Relaxed crystal structures

LiEr4Ge4 (Pnma), relaxed in r2SCAN:
{"group": "Pnma", "cell": {"a": 7.055, "b": 14.519, "c": 7.615}, "sites": [["Li", "4c", 0.1624, 0.25, 0.0257], ["Er", "8d", 0.016, 0.5982, 0.687], ["Er", "8d", 0.1706, 0.6276, 0.1767], ["Ge", "4c", 0.0191, 0.25, 0.5872], ["Ge", "4c", 0.2832, 0.25, 0.3645], ["Ge", "8d", 0.1676, 0.0361, 0.966]]}

KEr4Ge4 (Pnma), relaxed in r2SCAN:
{"group": "Pnma", "cell": {"a": 7.332, "b": 14.877, "c": 7.853}, "sites": [["K", "4c", 0.1618, 0.25, 0.0061], ["Er", "8d", 0.0161, 0.5955, 0.6858], ["Er", "8d", 0.163, 0.622, 0.1768], ["Ge", "4c", 0.0469, 0.25, 0.6124], ["Ge", "4c", 0.2657, 0.25, 0.3742], ["Ge", "8d", 0.1804, 0.0318, 0.9604]]}

Hf4NbGe4 (Pnma), relaxed in r2SCAN:
{"group": "Pnma", "cell": {"a": 6.909, "b": 13.423, "c": 7.031}, "sites": [["Hf", "8d", 0.0124, 0.0955, 0.1773], ["Hf", "8d", 0.1528, 0.6246, 0.3301], ["Nb", "4c", 0.1741, 0.25, 0.5026], ["Ge", "4c", 0.0459, 0.25, 0.8909], ["Ge", "4c", 0.3132, 0.25, 0.1477], ["Ge", "8d", 0.1902, 0.0397, 0.5327]]}

NaEr4Ge4 (Pnma), relaxed in r2SCAN:
{"group": "Pnma", "cell": {"a": 7.218, "b": 14.61, "c": 7.662}, "sites": [["Na", "4c", 0.1557, 0.25, 0.01], ["Er", "8d", 0.0203, 0.599, 0.6869], ["Er", "8d", 0.1709, 0.625, 0.1779], ["Ge", "4c", 0.0281, 0.25, 0.5974], ["Ge", "4c", 0.2758, 0.25, 0.3698], ["Ge", "8d", 0.1665, 0.0354, 0.9658]]}

Lu4MgGe4 (Pnma), relaxed in r2SCAN:
{"group": "Pnma", "cell": {"a": 7.028, "b": 14.288, "c": 7.539}, "sites": [["Lu", "8d", 0.0061, 0.0931, 0.1813], ["Lu", "8d", 0.1637, 0.1259, 0.6761], ["Mg", "4c", 0.3333, 0.25, 0.0167], ["Ge", "4c", 0.2054, 0.25, 0.3608], ["Ge", "4c", 0.4695, 0.25, 0.5937], ["Ge", "8d", 0.178, 0.5357, 0.4643]]}

LiLu4Ge4 (Pnma), relaxed in r2SCAN:
{"group": "Pnma", "cell": {"a": 6.951, "b": 14.333, "c": 7.516}, "sites": [["Li", "4c", 0.1632, 0.25, 0.0231], ["Lu", "8d", 0.0126, 0.5969, 0.6864], ["Lu", "8d", 0.1691, 0.6277, 0.1755], ["Ge", "4c", 0.0197, 0.25, 0.589], ["Ge", "4c", 0.2876, 0.25, 0.3627], ["Ge", "8d", 0.1711, 0.0363, 0.9653]]}

LiSc4Ge4 (Pnma), relaxed in r2SCAN:
{"group": "Pnma", "cell": {"a": 6.747, "b": 13.85, "c": 7.277}, "sites": [["Li", "4c", 0.1609, 0.25, 0.0156], ["Sc", "8d", 0.0113, 0.5966, 0.6865], ["Sc", "8d", 0.169, 0.6273, 0.1741], ["Ge", "4c", 0.022, 0.25, 0.5952], ["Ge", "4c", 0.2889, 0.25, 0.3605], ["Ge", "8d", 0.1726, 0.037, 0.9644]]}
